Relaxed structures: Fm-3m CaS(100) on I4/mcm SrS2(001)

5 cells of CaS(100) on 2 of SrS2(001), with [031] along [1-10]; the film is strained by −4.0% and −4.0% in the plane and +1.4% along its normal. The learned potential PET-MAD placed the film on the substrate, for up to three pairs of terminations. DFT then relaxed up to 6 Å on each side of the interface, with the rest of the substrate held and the rest of the film rigid, and the same atoms of each slab alone.

The interface (35 Ca, 75 S and 20 Sr atoms), relaxed in r2SCAN+rVV10:
130
Lattice="6.1029 6.1029 0 -6.1029 6.1029 0 0 0 51.84" pbc="T T F"
S -2.317 5.364 6.604
S 3.786 5.364 6.604
S -3.787 6.848 6.604
S 2.316 6.848 6.604
Sr -3.047 3.053 8.228
Sr 0.003 6.098 8.22
Sr -3.047 9.156 8.228
Sr 0.003 12.201 8.22
S 0.743 2.308 10.075
S -0.744 3.8 10.082
S 0.743 8.41 10.075
S -0.744 9.903 10.082
S -3.799 5.358 10.18
S 2.304 5.358 10.18
S -2.304 6.846 10.18
S 3.799 6.846 10.18
Sr 0 0 12.049
Sr -3.051 3.051 12.049
Sr 3.051 3.051 12.049
Sr 0 6.103 12.049
S -0.743 2.308 13.957
S 0.743 3.795 13.957
S -2.308 5.359 13.957
S 3.795 5.359 13.957
S -3.795 6.846 13.957
S 2.308 6.846 13.957
S -0.743 8.411 13.957
S 0.743 9.898 13.957
Sr 0 0 15.866
Sr -3.051 3.051 15.866
Sr 3.051 3.051 15.866
Sr 0 6.103 15.866
S 0.743 2.308 17.775
S -0.743 3.795 17.775
S -3.795 5.359 17.775
S 2.308 5.359 17.775
S -2.308 6.846 17.775
S 3.795 6.846 17.775
S 0.743 8.411 17.775
S -0.743 9.898 17.775
Sr 0 0 19.684
Sr -3.051 3.051 19.684
Sr 3.051 3.051 19.684
Sr 0 6.103 19.684
S -2.325 5.332 21.431
S 3.812 5.386 21.408
S 2.284 6.828 21.411
S -3.765 6.864 21.426
S -0.68 2.239 21.791
S 0.691 3.858 21.795
S -0.807 8.47 21.776
S 0.806 9.848 21.776
Sr 3.095 3.602 23.621
Sr -5.552 6.142 23.628
Sr -0.53 6.074 23.625
Sr 3.026 8.619 23.613
S -3.161 5.071 25.01
S 4.102 6.01 25.015
S 2.024 6.213 25.018
S -2.919 7.145 25.007
S 0.018 9.16 27.584
S 2.457 4.215 27.869
Ca -3.645 4.317 27.867
S -1.14 5.493 27.859
Ca 4.86 5.498 27.87
S -4.927 6.723 27.864
Ca 1.278 6.719 27.871
Ca -2.422 7.899 27.866
S 3.682 8.002 27.872
Ca 0.018 3.057 28.037
S -3.65 4.281 30.734
Ca 2.466 4.274 30.732
Ca -1.198 5.503 30.73
S 4.898 5.491 30.735
Ca -4.867 6.713 30.731
S 1.242 6.726 30.735
S -2.414 7.935 30.733
Ca 3.675 7.943 30.733
Ca 0.019 9.16 30.711
S 0.019 3.057 30.799
Ca 0.02 3.057 33.616
Ca -3.642 4.278 33.616
S 2.461 4.278 33.616
S -1.201 5.498 33.616
Ca 4.902 5.498 33.616
S -4.862 6.719 33.616
Ca 1.241 6.719 33.616
Ca -2.421 7.939 33.616
S 3.682 7.939 33.616
S 0.02 9.16 33.616
S 0.02 3.057 36.497
S -3.642 4.278 36.497
Ca 2.461 4.278 36.497
Ca -1.201 5.498 36.497
S 4.902 5.498 36.497
Ca -4.862 6.719 36.497
S 1.241 6.719 36.497
S -2.421 7.939 36.497
Ca 3.682 7.939 36.497
Ca 0.02 9.16 36.497
Ca 0.02 3.057 39.378
Ca -3.642 4.278 39.378
S 2.461 4.278 39.378
S -1.201 5.498 39.378
Ca 4.902 5.498 39.378
S -4.862 6.719 39.378
Ca 1.241 6.719 39.378
Ca -2.421 7.939 39.378
S 3.682 7.939 39.378
S 0.02 9.16 39.378
S 0.023 3.059 42.234
S -3.639 4.28 42.234
S 4.905 5.5 42.234
S 1.243 6.721 42.234
S -2.418 7.941 42.234
Ca 2.465 4.279 42.268
Ca -1.197 5.5 42.268
Ca -4.859 6.72 42.268
Ca 3.685 7.941 42.268
Ca 0.023 9.162 42.268
Ca 0.023 3.057 45.07
Ca -3.639 4.277 45.07
Ca 4.905 5.498 45.07
Ca 1.244 6.719 45.07
Ca -2.418 7.939 45.07
S 2.465 4.278 45.157
S -1.197 5.499 45.157
S -4.859 6.719 45.157
S 3.685 7.94 45.157
S 0.023 9.16 45.157

The strained slab of Fm-3m CaS(100) alone (35 Ca and 35 S atoms), relaxed in r2SCAN+rVV10:
70
Lattice="6.1029 6.1029 0 -6.1029 6.1029 0 0 0 30.72" pbc="T T F"
S 2.466 4.279 6.696
S -1.196 5.499 6.696
S -4.858 6.719 6.696
S 3.687 7.94 6.696
S 0.025 9.16 6.696
Ca 0.025 3.058 6.794
Ca -3.637 4.278 6.794
Ca 4.907 5.499 6.794
Ca 1.245 6.719 6.794
Ca -2.417 7.94 6.794
S 0.024 3.058 9.613
S -3.637 4.279 9.612
Ca 2.465 4.279 9.59
Ca -1.196 5.499 9.59
S 4.907 5.5 9.612
Ca -4.858 6.72 9.59
S 1.245 6.72 9.613
S -2.417 7.941 9.612
Ca 3.686 7.941 9.59
Ca 0.024 9.161 9.59
Ca 0.024 3.059 12.477
Ca -3.638 4.279 12.477
S 2.465 4.279 12.477
S -1.196 5.5 12.477
Ca 4.906 5.5 12.477
S -4.858 6.72 12.477
Ca 1.245 6.721 12.477
Ca -2.417 7.941 12.477
S 3.686 7.941 12.477
S 0.024 9.162 12.477
S 0.024 3.059 15.358
S -3.638 4.279 15.358
Ca 2.465 4.279 15.358
Ca -1.196 5.5 15.358
S 4.906 5.5 15.358
Ca -4.858 6.72 15.358
S 1.245 6.721 15.358
S -2.417 7.941 15.358
Ca 3.686 7.941 15.358
Ca 0.024 9.162 15.358
Ca 0.024 3.059 18.239
Ca -3.638 4.279 18.239
S 2.465 4.279 18.239
S -1.196 5.5 18.239
Ca 4.906 5.5 18.239
S -4.858 6.72 18.239
Ca 1.245 6.721 18.239
Ca -2.417 7.941 18.239
S 3.686 7.941 18.239
S 0.024 9.162 18.239
S 0.027 3.061 21.095
S -3.635 4.281 21.095
Ca 2.469 4.281 21.128
Ca -1.193 5.502 21.128
S 4.909 5.502 21.095
Ca -4.855 6.722 21.128
S 1.247 6.722 21.095
S -2.414 7.943 21.095
Ca 3.689 7.943 21.128
Ca 0.028 9.163 21.128
Ca 0.027 3.059 23.93
Ca -3.634 4.279 23.93
Ca 4.909 5.5 23.93
Ca 1.248 6.72 23.93
Ca -2.414 7.941 23.93
S 2.469 4.28 24.018
S -1.193 5.5 24.018
S -4.855 6.721 24.018
S 3.689 7.942 24.018
S 0.027 9.162 24.018
